Relaxed surfaces of Ca12Si12AsAl3Ga8N36 (P1)

Miller indices refer to the conventional cell with roughly a = 11.2 Å, b = 11.2 Å, c = 10.2 Å, alpha = 117.3°, beta = 62.7°, gamma = 127.8°. A slab's termination, or an adsorbate's site, needn't be the most stable one. Unless it was free, the lattice is the bulk crystal's, which may come from another functional.

A (010) slab (6 Al, 2 As, 24 Ca, 16 Ga, 72 N and 24 Si atoms), relaxed in r2SCAN with the first 57 atoms held:
144
Lattice="10.1848 0 0 -5.017 9.9343 0 0 0 30.9428" pbc="T T F"
N -0.541 7.563 11.761
N 4.567 7.619 11.77
N -0.648 1.805 11.939
N 4.431 1.833 11.946
N 6.981 1.802 13.232
N 1.905 1.844 13.271
N 2.039 7.534 13.414
N -3.008 7.568 13.368
Si 0.157 1.489 13.477
Si 5.258 1.5 13.461
Ga 0.159 7.967 13.505
Ga 5.291 7.983 13.492
Ca 5.165 4.817 13.633
Ca 0.05 4.755 13.843
N 7.626 4.845 13.97
N -0.014 9.831 14.032
N 5.08 9.808 14.023
N 2.552 4.781 14.143
Ca 2.581 9.682 14.322
Ca -2.546 9.694 14.368
Ga 7.837 3.013 14.491
Si -2.383 6.466 14.544
N -0.477 2.593 14.64
N 4.648 2.707 14.581
Al 2.747 2.981 14.568
Si 2.698 6.438 14.583
N 4.417 6.821 14.805
N -0.684 6.84 14.873
N -3.209 6.747 16.07
N 1.861 6.774 16.101
N 2.141 2.543 16.298
N 7.105 2.645 16.253
Si 5.265 6.478 16.301
Ga 0.208 2.925 16.401
As 5.227 2.981 16.399
Si 0.147 6.454 16.398
Ca 0.04 9.577 16.446
Ca 5.015 9.657 16.455
N -2.853 9.692 16.72
N 5.083 4.82 16.815
N 2.479 9.764 16.771
N -0.035 4.799 16.904
Ca 2.529 4.725 17.221
Ca 7.675 4.762 17.221
Si 7.688 1.422 17.411
Ga 2.713 7.937 17.416
Ga -2.382 7.961 17.382
Si 2.568 1.279 17.456
N 4.602 7.522 17.485
N -0.472 7.555 17.58
N -0.776 1.767 17.659
N 4.122 0.976 18.026
N 6.842 1.671 18.93
N 1.72 1.783 18.948
Si 0.042 1.393 19.198
N -2.998 7.541 19.16
N 2.041 7.466 19.153
N 7.021 1.747 7.647
N 1.872 1.767 7.612
N -2.993 7.625 7.702
As 0.245 7.95 7.657
N 1.98 7.582 7.788
Ca 0.086 4.733 7.902
Ca 5.157 4.743 7.942
Si 5.514 1.417 8.184
Si 0.38 1.454 8.205
Ga 5.495 8.043 8.152
N 2.463 4.833 8.4
N 7.546 4.852 8.436
Ca -2.29 9.714 8.459
N 0.081 9.741 8.506
N 5.039 9.817 8.499
Ca 2.696 9.643 8.608
Ga 2.674 3.009 8.82
Ga 7.805 3.025 8.813
Si -2.406 6.48 8.829
N 4.584 2.63 8.895
Si 2.65 6.438 8.885
N -0.471 2.694 8.963
N -0.62 6.789 9.068
N 4.406 6.784 9.086
N 1.876 6.771 10.441
N -3.225 6.867 10.408
N 2.004 2.633 10.625
N 7.172 2.682 10.624
Al 0.178 3.037 10.728
Ga 5.293 3.051 10.703
Si 0.168 6.438 10.66
Si 5.247 6.482 10.656
Ca 0.067 9.68 10.92
Ca 5.19 9.714 10.932
N 2.535 9.824 11.129
N -0.029 4.815 11.217
N 5.022 4.873 11.215
N -2.513 9.789 11.194
Ca 7.701 4.823 11.488
Ca 2.545 4.753 11.575
Si 2.689 1.493 11.716
Si 7.795 1.5 11.699
Al -2.359 7.991 11.662
Ga 2.708 7.988 11.676
Ga 5.294 7.91 19.247
Si 5.145 1.185 19.347
Al 0.209 7.875 19.34
Ca 0.002 4.616 19.435
Ca 5.091 4.595 19.49
N 7.538 4.741 19.64
N 2.514 4.692 19.692
N 5.028 9.722 19.792
Ca -2.391 9.703 19.961
N 0.172 9.571 20.127
Ca 2.597 9.595 20.093
Al 2.659 2.9 20.17
Ga 7.733 2.905 20.185
Si -2.368 6.344 20.239
Si 2.723 6.315 20.242
N 4.466 2.442 20.321
N -0.599 2.525 20.316
N -0.649 6.648 20.484
N 4.433 6.681 20.479
N -3.183 6.625 21.811
N 1.92 6.62 21.829
N 2.003 2.54 21.925
N 7.072 2.458 22.01
Ga 0.107 2.893 22.103
Ga 5.179 2.858 22.111
Si 0.151 6.322 22.069
Si 5.237 6.333 22.059
N 5.03 4.696 22.414
Ca 5.299 9.559 22.442
N -2.566 9.688 22.434
N -0.114 4.71 22.499
Ca 0.233 9.636 22.583
N 2.589 9.608 22.559
Si 2.889 1.346 22.716
Ga -2.109 7.901 22.734
Si 8.022 1.284 22.766
Al 2.946 7.847 22.757
Ca 2.67 4.572 22.986
Ca 7.691 4.583 22.973
N 4.607 7.435 23.184
N -0.405 7.489 23.194
N -0.671 1.657 23.312
N 4.329 1.734 23.388

A (100) slab (6 Al, 2 As, 24 Ca, 16 Ga, 72 N and 24 Si atoms), relaxed in r2SCAN with the first 55 atoms held:
144
Lattice="10.1848 0 0 -5.0184 9.9656 0 0 0 30.9171" pbc="T T F"
N 1.963 5.389 11.849
N 7.33 1.346 11.878
N 7.071 5.376 11.905
N 2.477 1.34 11.966
N 4.689 4.585 13.249
N -0.37 4.694 13.316
Al -2.272 4.845 13.546
Ga 2.819 4.928 13.534
N 5.327 8.351 13.497
N -0.013 8.693 13.47
N 9.288 0.848 13.594
Si 7.734 1.493 13.562
Ca -2.463 8.254 13.584
Ca 2.768 8.465 13.602
Si 2.669 1.605 13.663
N 4.391 1.569 14.086
N 7.307 3.135 14.054
N 2.087 3.226 14.12
Ga 5.375 3.241 14.436
Si -4.885 9.805 14.447
As 0.209 3.272 14.483
Si 5.208 0.055 14.552
Ca 0.146 6.588 14.644
N 1.824 0.428 14.654
Ca 5.217 6.376 14.699
N 6.887 0.469 14.759
N 2.608 6.314 14.84
N -2.467 6.131 14.874
N 4.625 9.602 16.043
N -0.451 9.623 16.097
N 5.131 3.769 16.303
N 0.065 3.856 16.276
Ga -2.322 9.911 16.345
Al 2.799 9.915 16.345
Ca 2.656 3.478 16.434
Ca 7.695 3.459 16.402
Si -2.32 6.603 16.523
Si 2.784 6.65 16.526
N -2.979 8.168 16.865
N 2.158 8.225 16.871
N -0.602 6.608 16.965
N 4.483 6.559 17.016
Ga 0.272 8.331 17.291
Ga 5.325 8.311 17.284
Ca 0.057 1.546 17.392
Ca 5.154 1.555 17.397
Si 0.247 5.147 17.437
Si 5.313 5.051 17.466
N 1.958 5.483 17.55
N 7.028 5.47 17.589
N 7.665 1.277 17.663
N 2.514 1.368 17.662
N -0.417 4.665 18.94
N 4.694 4.6 19.016
N 0.061 8.809 19.13
N 4.726 4.671 7.533
N -0.437 4.656 7.588
Ca 2.639 8.306 7.646
Ca -2.468 8.307 7.694
N -0.027 8.574 7.775
N 5.099 8.59 7.8
Al -2.117 4.715 8.098
Ga 3.004 4.754 8.077
N 7.212 3.104 8.417
N 4.456 1.484 8.455
Si 2.804 1.606 8.452
Si 7.903 1.599 8.453
N 2.099 3.104 8.453
N -0.632 1.478 8.562
Ga 5.293 3.282 8.649
Ga 0.185 3.3 8.683
Ca 0.111 6.507 8.811
Ca 5.201 6.519 8.822
Si 0.201 9.859 8.814
N 7 0.27 8.929
Si -4.893 9.844 8.885
N 1.901 0.299 8.998
N -2.569 6.181 9.113
N 2.527 6.295 9.099
N -0.372 9.59 10.448
N 4.727 9.506 10.52
N 5.109 3.692 10.595
N 0.01 3.692 10.655
Ca 2.577 3.424 10.824
Ca 7.626 3.388 10.832
Si -2.317 6.543 10.803
Si 2.795 6.576 10.809
Ga -2.26 9.766 10.756
Ga 2.813 9.801 10.756
N -0.595 6.504 11.216
N 4.519 6.497 11.192
N -2.972 8.075 11.235
N 2.17 8.1 11.311
Ca 0.039 1.518 11.627
Al 5.377 8.142 11.642
Ga 0.271 8.232 11.626
Ca 5.022 1.555 11.694
Si 0.232 5.032 11.694
Si 5.318 5.008 11.685
N 5.139 8.846 19.12
Ca -2.443 8.537 19.211
Ca 2.656 8.545 19.203
Ga -2.315 4.918 19.253
Ga 2.809 4.959 19.265
Si 2.741 1.691 19.359
Si 7.822 1.664 19.359
N 4.482 1.643 19.748
N -0.632 1.627 19.775
N 2.125 3.25 19.814
N 7.158 3.209 19.785
Ca 0.064 6.654 20.023
Ca 5.194 6.71 20.04
Ga 0.241 3.308 20.162
Al 5.321 3.285 20.172
Si 0.219 0.156 20.253
Si 5.302 0.166 20.251
N 1.923 0.525 20.362
N 7.026 0.496 20.403
N -2.449 6.436 20.391
N 2.615 6.479 20.39
N -0.385 9.746 21.835
N 4.73 9.652 21.824
N 5.047 3.726 22.029
Al 7.848 0.067 22.146
N -0.052 3.744 22.101
Si -2.346 6.676 22.097
Si 2.801 6.705 22.097
Ga 2.697 0.098 22.184
Ca 2.623 3.346 22.224
Ca 7.758 3.347 22.178
N 4.574 6.635 22.424
N -3.054 8.232 22.366
N -0.584 6.636 22.514
N 2.226 8.278 22.489
Si 5.508 5.218 22.615
Ga 0.41 8.255 22.586
Si 0.407 5.243 22.667
N 1.99 5.499 22.999
N 7.076 5.462 23.021
As 5.43 8.381 23.032
N 7.613 1.426 23.3
N 2.435 1.452 23.401
Ca 5.22 1.568 23.412
Ca 0.023 1.551 23.498

A (1-10) slab (6 Al, 2 As, 24 Ca, 16 Ga, 72 N and 24 Si atoms), relaxed in r2SCAN with the first 63 atoms held:
144
Lattice="9.8295 0 0 0.0015 10.1848 0 0 0 31.1321" pbc="T T F"
Ca 1.601 7.722 11.721
Si 4.971 7.864 11.745
Si 4.95 2.783 11.789
N 1.477 5.326 11.761
Ca 1.511 2.768 11.913
N 5.421 4.482 11.953
N 5.353 9.582 11.97
N 1.284 10.172 12.045
N 4.467 2.158 13.326
N 4.492 7.205 13.274
N 8.431 2.312 13.529
Si 1.579 5.3 13.495
Ga 4.779 0.272 13.627
Ca 8.136 5.205 13.563
Ga 4.784 5.324 13.606
N 8.511 7.644 13.566
Ca 8.184 10.18 13.629
Si 1.563 0.189 13.734
N 0.338 4.27 13.947
N 3.066 4.625 14.112
N 1.467 6.99 14.109
N 1.538 1.868 14.197
N 3.103 9.733 14.157
Si 9.82 2.716 14.491
Al 3.172 2.799 14.533
Ga 3.175 7.862 14.529
Si 0.023 7.835 14.638
Ca 6.384 2.62 14.686
Ca 6.339 7.746 14.698
N 0.408 9.557 14.817
N 6.139 0.06 14.955
N 6.159 5.151 14.971
N 9.432 2.289 16.161
N 3.657 2.647 16.339
N 9.444 7.253 16.272
Ca 3.289 0.135 16.449
Ga 9.71 0.356 16.443
Ca 3.289 5.223 16.439
N 3.612 7.679 16.418
As 9.737 5.375 16.494
Si 6.458 0.306 16.63
Si 6.45 5.406 16.647
N 6.453 2.053 17.04
N 6.399 7.13 17.023
N 8.014 9.856 17.02
N 8.018 4.796 17.148
Al 8.142 2.895 17.393
Si 4.927 2.848 17.506
Si 4.919 7.95 17.535
Ga 8.091 7.985 17.46
Ca 1.479 2.677 17.608
Ca 1.499 7.822 17.64
N 5.294 4.58 17.682
N 5.275 9.686 17.661
N 1.239 0.113 17.828
N 1.173 5.231 17.89
N 4.509 2.188 19.045
N 4.553 7.335 19.107
N 8.656 2.7 19.169
Ca 8.382 0.198 19.295
Al 4.852 0.357 19.311
N 8.537 7.774 19.311
Ga 4.798 5.442 19.385
As 4.815 0.342 7.645
N 4.6 7.304 7.627
Ca 8.174 0.071 7.679
N 4.55 2.07 7.652
Ca 8.183 5.174 7.692
N 8.484 7.657 7.811
N 8.441 2.55 7.854
Ga 4.715 5.59 8.089
Si 1.624 0.335 8.432
N 1.476 1.981 8.437
N 3.086 4.658 8.405
Si 1.627 5.437 8.45
N 3.119 9.791 8.427
N 1.542 7.095 8.49
Al 3.28 7.918 8.703
Ga 3.235 2.771 8.767
Ca 6.399 2.617 8.917
Si 9.748 2.768 8.866
Ca 6.436 7.796 8.889
Si 9.768 7.851 8.858
N 0.3 4.56 8.988
N 0.329 9.625 9.005
N 6.135 0.03 9.176
N 6.196 5.048 9.169
N 9.544 2.209 10.516
N 9.496 7.243 10.475
N 3.717 7.768 10.566
N 3.622 2.646 10.691
Al 9.747 5.41 10.711
Ca 3.43 0.131 10.81
Ga 9.696 0.315 10.786
Ca 3.526 5.201 10.765
Si 6.48 0.241 10.872
Si 6.562 5.307 10.854
N 6.405 1.95 11.275
N 8.119 4.703 11.281
N 6.444 7.017 11.281
N 8.018 9.781 11.297
Ga 8.155 7.888 11.649
Ga 8.137 2.779 11.681
Ca 8.331 5.312 19.431
Si 1.6 0.3 19.511
Si 1.553 5.413 19.59
N 1.517 2.023 19.915
N 3.105 4.76 19.938
N 1.502 7.133 19.949
N 3.181 9.882 19.902
Ca 6.49 2.728 20.135
Ca 6.456 7.85 20.246
Ga 3.194 2.873 20.296
Ga 3.193 8.005 20.317
Si 0.065 2.883 20.396
Si 0.043 7.991 20.447
N 6.264 0.227 20.497
N 0.443 9.684 20.546
N 0.409 4.59 20.594
N 6.264 5.261 20.607
N 9.482 2.24 21.971
N 9.455 7.365 22.03
Si 6.47 0.344 22.217
N 3.517 2.612 22.242
Ca 3.136 0.229 22.299
Ca 3.159 5.294 22.345
Si 6.456 5.433 22.326
N 3.526 7.68 22.256
Ga 9.784 0.311 22.371
Ga 9.804 5.434 22.426
N 6.384 2.091 22.621
N 6.405 7.194 22.71
N 7.983 9.866 22.664
Ga 8.015 3.029 22.761
Si 5.008 3.068 22.817
N 8.005 4.839 22.768
Al 8.009 8.107 22.795
Si 5.006 8.166 22.835
N 5.234 9.758 23.108
N 5.241 4.637 23.217
N 1.315 0.087 23.598
Ca 1.426 2.737 23.636
N 1.339 5.189 23.631
Ca 1.458 7.843 23.648

A (101) slab (6 Al, 2 As, 24 Ca, 16 Ga, 72 N and 24 Si atoms), relaxed in r2SCAN with the first 60 atoms held:
144
Lattice="11.1293 0 0 -2.226 11.0023 0 0 0 29.2129" pbc="T T F"
Ga 0.223 8.14 11.786
Ga 9.055 0.791 11.872
Ga 4.668 4.446 11.858
N 5.346 0.839 12.319
Ga -0.91 5.269 12.388
Ga 3.589 1.58 12.456
Al 5.735 8.927 12.503
N 0.833 4.419 12.569
N 6.417 4.519 12.639
N 10.838 0.787 12.676
N 1.965 8.119 12.651
N 7.429 8.196 12.732
N -1.011 7.137 12.883
N 3.491 3.428 12.998
Si 7.763 3.494 12.976
Si 3.281 7.077 13.032
N 5.617 10.737 13.015
Si -1.122 10.826 13.065
Si 6.522 0.754 13.596
N 9.055 4.416 13.636
Si 2.152 4.268 13.693
N 4.633 7.948 13.735
Si 8.843 7.987 13.691
N 2.366 0.778 13.764
N 7.354 2.248 14.122
Ca 1.713 10.038 14.116
Ca -0.475 2.746 14.171
N 2.774 5.847 14.191
Ca 6.283 6.324 14.239
N -1.609 9.542 14.182
Ca 0.662 6.931 14.583
Ca 7.389 10.62 14.63
Ca 5.161 3.165 14.735
N 5.551 0.412 14.927
N 1.624 3.407 15.155
N 8.41 7.087 15.158
Ga 9.053 5.246 15.348
Al 2.335 1.662 15.44
As 4.617 8.961 15.376
Al 7.913 2.394 15.943
Ga 3.469 6.003 16.001
Ga -0.955 9.759 16.007
N 0.781 8.87 16.079
N 9.599 1.604 16.18
N 5.2 5.197 16.169
N -0.352 5.261 16.175
N 6.323 8.845 16.182
N 7.832 4.21 16.434
N 1.153 0.618 16.466
Si 5.28 0.787 16.537
N 3.875 1.808 16.488
N 3.47 7.889 16.47
Si 0.979 4.242 16.569
Si 7.721 7.873 16.567
N 6.715 1.578 17.136
Si -0.158 1.44 17.23
Si 6.567 5.087 17.221
N 2.251 5.189 17.246
Si 2.116 8.81 17.174
N 8.952 8.87 17.216
Ca 6.773 1.854 7.548
Ca 9.063 9.179 7.66
As 0.449 3.656 8.022
N 4.52 1.858 8.172
N 6.746 9.159 8.183
N -0.006 5.353 8.31
Ga 4.758 0.064 8.527
Al 7.018 7.445 8.616
N 8.776 7.242 8.947
N 4.362 10.915 8.922
N 7.484 3.481 9.016
N 1.955 3.451 9.092
N -1.438 10.793 9.14
Ga 5.94 4.497 9.238
Al 1.491 8.122 9.199
Ga 10.403 0.844 9.259
Si 3.413 2.575 9.344
N 10.267 2.674 9.318
N 3.089 7.447 9.293
N 1.277 9.921 9.3
Si -1.004 6.206 9.382
N 5.842 6.335 9.422
Si 5.721 9.908 9.368
Si 8.897 3.493 10.059
N 4.56 3.635 10.139
N 0.178 7.277 10.099
Si -0.005 10.824 10.122
Ca 1.964 5.502 10.23
Si 4.478 7.193 10.183
N 6.843 10.94 10.191
Ca 6.309 1.9 10.547
N 2.899 1.356 10.569
N 9.469 5.063 10.585
N 5.23 8.727 10.666
Ca 8.536 9.292 10.775
Ca 0.869 2.581 11.117
Ca 3.097 9.759 11.133
Ca 7.532 6.218 11.314
N 8.422 2.636 11.547
N 4.027 6.289 11.635
N -0.42 9.995 11.634
Ca -0.489 7.278 17.646
N 2.731 10.388 17.607
N 7.271 6.623 17.718
Ca 6.09 10.986 17.7
N 0.515 3.008 17.766
Ca 3.933 3.667 17.796
Ca 9.499 4.113 18.133
Ca 5.213 7.76 18.314
Ca 2.84 0.544 18.355
N 10.478 0.599 18.702
N 6.009 4.29 18.677
N 1.628 7.967 18.652
Ga 6.672 2.461 18.847
Ga 2.35 6.17 18.887
Ga 8.92 9.719 18.919
Ga 3.25 10.632 19.536
N 5.212 1.501 19.64
N 8.385 2.487 19.55
Al 0.926 3.206 19.651
N 9.612 6.019 19.749
Ga 7.828 6.824 19.724
N -0.486 9.809 19.663
N 7.54 8.699 19.829
N 4.965 9.718 19.784
N 4.048 6.167 19.881
N 1.105 5.043 19.959
Si 9.662 1.501 20.099
Si 0.867 8.863 20.142
N 2.546 2.368 20.163
Si 5.466 5.074 20.201
Si -0.014 6.209 20.448
Si 4.183 2.446 20.507
Si 6.512 9.856 20.452
N -0.327 2.559 20.794
N 2.088 9.853 20.761
N 6.82 5.784 20.903
N 9.428 0.167 21.175
Ca 0.928 0.525 21.179
N 4.763 3.826 21.214
Ca 8.507 4.151 21.175
N 0.718 7.482 21.211
Ca 3.53 8.239 21.163
Ca 2.767 4.818 21.503
